Relaxed surfaces of WAl6O12 (R32)

Miller indices refer to the conventional cell with roughly a = 4.8 Å, c = 51.6 Å. A slab's termination, or an adsorbate's site, needn't be the most stable one. Unless it was free, the lattice is the bulk crystal's, which may come from another functional.

A (0001) slab (12 Al, 24 O and 2 W atoms), relaxed in r2SCAN with the first 19 atoms held:
38
Lattice="4.7597 0 0 -2.3799 4.122 0 0 0 31.6272" pbc="T T F"
O 0.746 1.376 12.638
O -1.561 2.788 12.638
O 0.815 4.08 12.638
Al 2.38 1.374 13.505
Al 0 2.748 13.803
O 1.667 0.093 14.75
O 3.846 1.397 14.75
O 1.627 2.632 14.75
Al 0 0 15.576
Al 2.38 1.374 16.095
O 3.307 0 16.911
O 0.726 1.258 16.911
O -1.654 2.864 16.911
Al 0 2.748 17.727
Al 0 0 18.247
O -0.753 1.49 19.073
O 1.466 2.725 19.073
O -0.713 4.029 19.073
Al 2.38 1.374 20.02
Al 0 0 8.25
O 0.845 1.468 8.306
O -1.531 2.656 8.306
O 0.685 4.12 8.306
Al 2.38 1.374 9.297
Al 0 2.748 9.308
O 1.543 0.006 10.378
O 3.983 1.333 10.378
O 1.613 2.783 10.378
W 0 0 11.529
Al 0 2.748 20.373
O 3.108 0.103 21.281
O 0.915 1.379 21.281
O 3.116 2.64 21.281
W 0 0 22.648
Al 2.38 1.374 22.563
O 1.561 0.072 23.471
O 3.917 1.316 23.471
O 1.662 2.735 23.471

A (01-12) slab (36 Al, 72 O and 6 W atoms), relaxed in r2SCAN:
114
Lattice="4.7597 0 0 0 17.4425 0 0 0 27.565" pbc="T T F"
O 0.594 7.209 7.199
O 1.782 2.417 7.445
O 3.332 4.74 7.371
Al 4.685 5.766 7.83
Al 4.666 8.296 8.349
O 0.742 0.074 8.434
O 1.277 11.12 8.436
Al 2.243 0.969 8.513
O 3.054 8.89 8.52
W 2.533 3.633 8.562
O 3.863 2.316 8.682
O 0.931 4.705 8.852
Al 0.014 12.046 9.115
O 3.389 13.194 9.079
O 3.977 6.621 9.268
O 1.501 15.075 9.297
Al 2.24 10.226 9.62
Al 0.184 16.254 9.568
O 3.324 0.047 9.651
Al 2.467 7.58 9.707
O 0.929 8.714 9.726
Al 4.755 1.292 9.854
O 1.659 1.981 9.954
O 3.927 10.82 10.143
O 3.225 4.333 10.247
O 0.852 12.901 10.454
W 2.455 14.038 10.45
Al 0.017 5.428 10.571
O 3.965 15.211 10.726
O 1.619 6.37 10.797
O 0.787 17.24 10.989
O 3.15 8.481 11.078
Al 4.733 9.35 11.239
Al 2.402 0.725 11.269
O 3.968 1.865 11.421
O 1.419 10.617 11.396
O 0.782 4.058 11.653
Al 4.759 11.892 11.706
Al 2.402 4.896 11.838
O 3.133 12.707 11.776
O 3.856 6.126 12.043
O 1.615 14.943 12.026
Al 0.056 16.073 12.275
Al 2.38 7.469 12.357
O 3.171 17.008 12.531
O 0.735 8.268 12.551
O 1.606 1.665 12.717
O 4.011 10.447 12.691
W 0.017 2.741 12.908
Al 2.382 11.356 12.889
O 3.23 3.837 13.103
O 0.857 12.476 13.207
O 1.681 5.948 13.326
O 4.063 14.693 13.449
Al 0.011 6.753 13.548
Al 2.414 15.538 13.542
O 3.328 8.072 13.783
O 0.952 16.793 13.783
Al 2.414 0.605 14.023
Al 0.011 9.391 14.017
O 4.063 1.451 14.116
O 1.681 10.196 14.239
O 0.857 3.668 14.358
O 3.23 12.306 14.462
Al 2.382 4.787 14.676
W 0.017 13.403 14.657
O 1.606 14.478 14.848
O 4.011 5.697 14.874
O 0.735 7.876 15.014
O 3.171 16.578 15.034
Al 2.38 8.675 15.208
Al 0.056 0.07 15.29
O 1.615 1.201 15.539
O 3.856 10.018 15.522
Al 2.402 11.247 15.727
O 3.133 3.436 15.789
Al 4.759 4.252 15.859
O 0.782 12.086 15.912
O 3.968 14.279 16.144
O 1.419 5.527 16.169
Al 4.733 6.793 16.326
Al 2.402 15.419 16.296
O 3.15 7.663 16.487
O 0.787 16.346 16.576
O 3.965 0.932 16.839
O 1.619 9.774 16.768
Al 0.017 10.716 16.994
W 2.455 2.105 17.115
O 0.852 3.243 17.111
O 3.225 11.811 17.318
O 3.927 5.324 17.422
O 1.659 14.163 17.611
Al 4.755 14.852 17.711
O 0.929 7.43 17.839
Al 2.24 5.918 17.945
Al 2.467 8.563 17.858
O 3.324 16.097 17.914
Al 0.184 17.332 17.997
O 1.501 1.069 18.268
O 3.977 9.523 18.297
Al 0.014 4.098 18.45
O 3.389 2.949 18.486
O 0.931 11.439 18.713
O 3.863 13.828 18.883
O 3.054 7.254 19.045
W 2.533 12.511 19.003
O 1.277 5.024 19.129
Al 2.243 15.175 19.052
O 0.742 16.07 19.131
Al 4.666 7.848 19.216
Al 4.685 10.377 19.735
O 1.782 13.727 20.12
O 3.332 11.403 20.194
O 0.594 8.935 20.366

A (11-20) slab (60 Al, 120 O and 10 W atoms), relaxed in r2SCAN with the first 62 atoms held:
190
Lattice="8.2441 0 0 2.748 17.2246 0 0 0 26.1008" pbc="T T F"
O 2.848 0 11.4
O 5.396 0 11.4
O 2.75 4.339 11.41
O 2.632 8.612 11.39
O 8.36 8.612 11.39
O 8.242 12.885 11.41
O 5.454 4.339 11.479
O 8.284 4.339 11.483
O 2.708 12.885 11.483
O 5.538 12.885 11.479
O 0 0 11.573
O 5.496 8.612 11.591
O 6.893 6.451 12.13
O 4.099 10.774 12.13
O 1.42 2.112 12.231
O 6.831 2.112 12.221
O 4.162 15.113 12.221
O 9.572 15.113 12.231
O 4.116 2.112 12.3
O 1.467 6.451 12.331
O 4.006 6.451 12.291
O 6.986 10.774 12.291
O 9.525 10.774 12.331
O 6.876 15.113 12.3
Al 2.748 0.929 13.044
Al 8.244 1.267 13.044
W 5.496 3.224 13.044
Al 2.748 5.206 13.044
Al 8.244 5.504 13.044
Al 5.496 7.277 13.044
Al 2.748 7.796 13.044
Al 8.244 9.428 13.044
Al 5.496 9.948 13.044
Al 2.748 11.72 13.044
Al 8.244 12.019 13.044
W 5.496 14.001 13.044
Al 2.748 15.958 13.044
Al 8.244 16.296 13.044
O 1.274 0 13.779
O 6.97 0 13.779
O 6.872 4.339 13.789
O 4.238 8.612 13.77
O 6.754 8.612 13.77
O 4.12 12.885 13.789
O 1.332 4.339 13.859
O 4.162 4.339 13.863
O 6.83 12.885 13.863
O 9.661 12.885 13.859
O 4.122 0 13.953
O 1.374 8.612 13.971
O 2.771 6.451 14.51
O 8.221 10.774 14.51
O 2.708 2.112 14.601
O 5.542 2.112 14.611
O 5.45 15.113 14.611
O 8.284 15.113 14.601
O 8.238 2.112 14.68
O 5.589 6.451 14.711
O 8.128 6.451 14.671
O 2.864 10.774 14.671
O 5.403 10.774 14.711
O 2.754 15.113 14.68
O 1.373 1.661 7.325
O 6.702 6.551 7.321
O 4.29 10.673 7.321
O 9.619 15.563 7.325
O 6.822 2.394 7.447
O 4.17 14.831 7.447
O 3.838 6.553 7.528
O 7.154 10.672 7.528
O 4.152 2.198 7.623
O 1.376 6.296 7.633
O 9.616 10.929 7.633
O 6.84 15.026 7.623
Al 8.171 1.428 8.229
Al 7.99 5.849 8.192
Al 3.002 11.375 8.192
Al 2.821 15.797 8.229
Al 2.662 1.068 8.331
Al 2.7 5.269 8.293
Al 5.388 7.118 8.272
Al 5.604 10.107 8.272
Al 8.292 11.955 8.293
Al 8.33 16.157 8.331
W 5.48 3.093 8.421
Al 2.72 7.67 8.362
Al 8.272 9.554 8.362
W 5.512 14.132 8.421
O 4.244 8.572 8.939
O 6.748 8.653 8.939
O 6.962 0.173 8.969
O 4.182 4.447 8.99
O 6.893 4.446 8.97
O 4.099 12.779 8.97
O 6.81 12.777 8.99
O 4.031 17.051 8.969
O 4.122 0 9.099
O 1.47 4.152 9.052
O 1.374 8.612 9.106
O 9.522 13.072 9.052
O 2.72 6.442 9.819
O 8.272 10.783 9.819
O 2.732 2.074 9.875
O 5.537 2.126 9.941
O 8.236 2.119 9.929
O 8.098 6.51 9.926
O 2.894 10.715 9.926
O 2.756 15.106 9.929
O 5.455 15.098 9.941
O 8.26 15.151 9.875
O 5.56 6.474 9.992
O 5.433 10.751 9.992
W 1.362 3.248 10.647
Al 6.871 5.216 10.641
Al 6.842 7.82 10.62
Al 4.15 9.404 10.62
Al 4.121 12.009 10.641
W 9.631 13.977 10.647
Al 6.916 0.908 10.663
Al 4.088 1.239 10.692
Al 4.114 5.499 10.671
Al 1.339 7.27 10.707
Al 9.653 9.955 10.707
Al 6.878 11.725 10.671
Al 6.904 15.986 10.692
Al 4.076 16.317 10.663
Al 6.861 0.927 15.415
Al 4.112 1.268 15.45
W 1.382 3.196 15.437
Al 6.901 5.235 15.398
Al 4.07 5.537 15.443
Al 1.385 7.275 15.446
Al 6.891 7.798 15.388
Al 4.101 9.427 15.388
Al 9.607 9.95 15.446
Al 6.922 11.688 15.443
Al 4.091 11.99 15.398
W 9.61 14.029 15.437
Al 6.881 15.957 15.45
Al 4.131 16.297 15.415
O 5.406 0.002 16.131
O 2.646 8.624 16.11
O 8.346 8.6 16.11
O 5.586 17.223 16.131
O 2.758 4.345 16.16
O 8.247 4.347 16.21
O 5.426 4.367 16.159
O 2.745 12.877 16.21
O 5.566 12.857 16.159
O 8.234 12.88 16.16
O 0 0 16.279
O 5.496 8.612 16.253
O 1.308 2.251 17.033
O 6.894 6.426 16.975
O 4.098 10.799 16.975
O 9.684 14.974 17.033
O 6.774 2.031 17.11
O 4.075 2.057 17.098
O 1.513 6.5 17.091
O 9.479 10.725 17.091
O 4.218 15.194 17.11
O 6.917 15.168 17.098
O 4.022 6.361 17.241
O 6.97 10.863 17.241
W 5.444 3.382 17.677
Al 5.505 7.398 17.745
Al 5.488 9.827 17.745
W 5.548 13.842 17.677
Al 8.207 1.195 17.779
Al 2.708 5.083 17.845
Al 8.298 5.338 17.781
Al 2.68 7.994 17.831
Al 8.312 9.23 17.831
Al 2.694 11.887 17.781
Al 8.284 12.141 17.845
Al 2.785 16.03 17.779
Al 2.84 0.684 17.86
Al 8.153 16.541 17.86
O 1.236 0.203 18.519
O 6.786 4.277 18.475
O 4.272 8.559 18.455
O 6.72 8.666 18.455
O 4.206 12.948 18.475
O 9.756 17.022 18.519
O 4.113 4.118 18.624
O 6.88 13.106 18.624
O 1.374 8.612 18.745
O 4.122 0 18.768
O 1.316 4.711 18.786
O 9.676 12.514 18.786

A (1 0 -1 10) slab (48 Al, 96 O and 8 W atoms), relaxed in r2SCAN:
152
Lattice="4.7597 0 0 0 22.0336 0 0 0 28.2278" pbc="T T F"
O 4 13.834 7.346
O 0.753 0.248 7.637
O 3.951 9.336 7.923
O 3.197 6.7 8.311
O 0.784 17.738 8.323
Al 0.085 10.759 8.398
O 1.381 15.17 8.386
Al 2.559 8.366 8.543
O 3.946 4.105 8.619
O 0.921 12.288 8.587
O 3.36 1.56 8.673
Al 4.662 19.222 8.701
Al 4.637 5.788 8.805
O 1.542 9.885 8.938
W 4.72 14.151 8.863
Al 2.203 16.71 8.919
O 3.829 20.743 8.882
O 0.952 7.369 9.139
W 0.04 0.58 9.153
Al 2.536 3.122 9.153
O 3.191 18.337 9.223
O 3.793 15.858 9.316
O 1.454 4.811 9.399
O 0.958 2.288 9.585
Al 2.321 11.54 9.643
O 3.147 13.171 9.765
Al 0.042 8.758 9.902
Al 2.43 19.986 9.95
O 3.993 10.714 9.999
Al 2.377 6.274 10.059
Al 4.683 17.242 10.09
O 1.617 21.628 10.055
Al 0.073 3.76 10.252
O 3.129 8.185 10.303
O 0.746 19.188 10.312
O 4.049 5.655 10.577
O 1.554 16.689 10.639
O 3.202 3.151 10.886
O 0.713 14.082 10.875
O 4.048 0.517 11.178
O 1.612 11.633 11.266
Al 2.342 13.505 11.389
O 0.739 9.134 11.509
O 3.168 20.105 11.567
O 1.626 6.606 11.748
Al 4.716 10.973 11.726
O 3.921 17.59 11.686
Al 2.418 21.984 11.658
O 0.855 4.05 11.905
Al 2.385 8.42 11.979
O 3.188 15.024 12.003
Al 0.032 19.355 12.056
O 3.796 12.477 12.249
O 1.57 1.464 12.267
Al 0.001 5.749 12.269
W 2.363 16.709 12.419
O 3.299 9.926 12.511
O 0.949 20.917 12.519
W 2.407 3.124 12.633
Al 4.755 14.061 12.618
O 1.57 18.409 12.738
O 3.851 7.364 12.763
Al 4.754 0.454 12.924
O 3.209 4.86 12.983
O 0.808 15.808 13.034
Al 2.355 11.444 13.064
O 1.608 13.257 13.199
O 3.96 2.258 13.28
Al 2.405 20.001 13.315
Al 4.757 8.859 13.375
Al 2.389 6.402 13.539
O 0.71 10.692 13.492
O 3.121 21.738 13.527
O 1.664 8.159 13.788
O 4.025 19.261 13.838
O 0.751 5.715 14.072
O 3.131 16.687 14.155
O 1.645 3.141 14.39
O 4.044 14.243 14.439
O 0.742 0.664 14.701
O 3.09 11.71 14.736
Al 0.009 16.001 14.689
Al 0.026 2.401 14.913
Al 2.377 13.544 14.853
O 1.58 20.144 14.948
O 3.988 9.145 15.028
O 3.188 6.595 15.194
Al 4.735 10.959 15.164
O 0.829 17.542 15.244
Al 2.374 21.948 15.304
O 3.949 3.994 15.489
O 1.471 15.038 15.465
Al 2.375 8.341 15.61
W 0.027 19.278 15.594
O 3.329 1.485 15.709
O 0.919 12.476 15.717
W 4.742 5.694 15.809
O 1.416 9.925 15.978
Al 2.381 16.653 15.959
O 3.95 20.939 15.961
Al 2.412 3.047 16.172
O 0.808 7.378 16.225
Al 0.005 13.982 16.249
O 3.235 18.352 16.323
O 1.541 4.812 16.542
Al 2.336 11.429 16.502
O 4.006 15.797 16.48
Al 0.038 0.418 16.57
O 0.788 2.297 16.661
O 3.119 13.268 16.719
Al 4.722 8.898 16.839
O 3.992 10.769 16.962
O 1.668 21.885 17.05
O 0.822 19.251 17.342
O 3.092 8.32 17.353
O 3.934 5.714 17.589
O 1.669 16.748 17.651
O 3.126 3.215 17.916
O 0.749 14.217 17.925
Al 2.453 18.642 17.976
Al 2.304 5.161 18.138
O 3.997 0.774 18.172
O 1.613 11.689 18.229
Al 4.757 16.129 18.169
Al 0.05 2.416 18.278
Al 2.422 13.645 18.326
O 0.767 9.231 18.463
Al 4.7 10.862 18.585
O 3.338 20.114 18.643
O 3.833 17.591 18.829
O 1.414 6.545 18.912
O 0.811 4.065 19.004
O 3.332 15.033 19.088
Al 0.157 19.281 19.075
W 2.42 21.822 19.075
O 1.449 1.659 19.346
Al 4.583 5.692 19.308
O 3.922 12.517 19.29
W 2.34 8.252 19.365
Al 2.257 16.614 19.422
Al 2.282 3.18 19.527
O 3.301 10.115 19.641
O 1.566 18.298 19.609
O 0.98 20.843 19.555
Al 0.179 14.037 19.685
O 3.761 7.232 19.842
Al 2.465 11.643 19.83
O 3.164 4.664 19.905
O 0.817 15.702 19.916
O 1.571 13.066 20.305
O 3.133 0.121 20.591
O 1.62 8.568 20.882
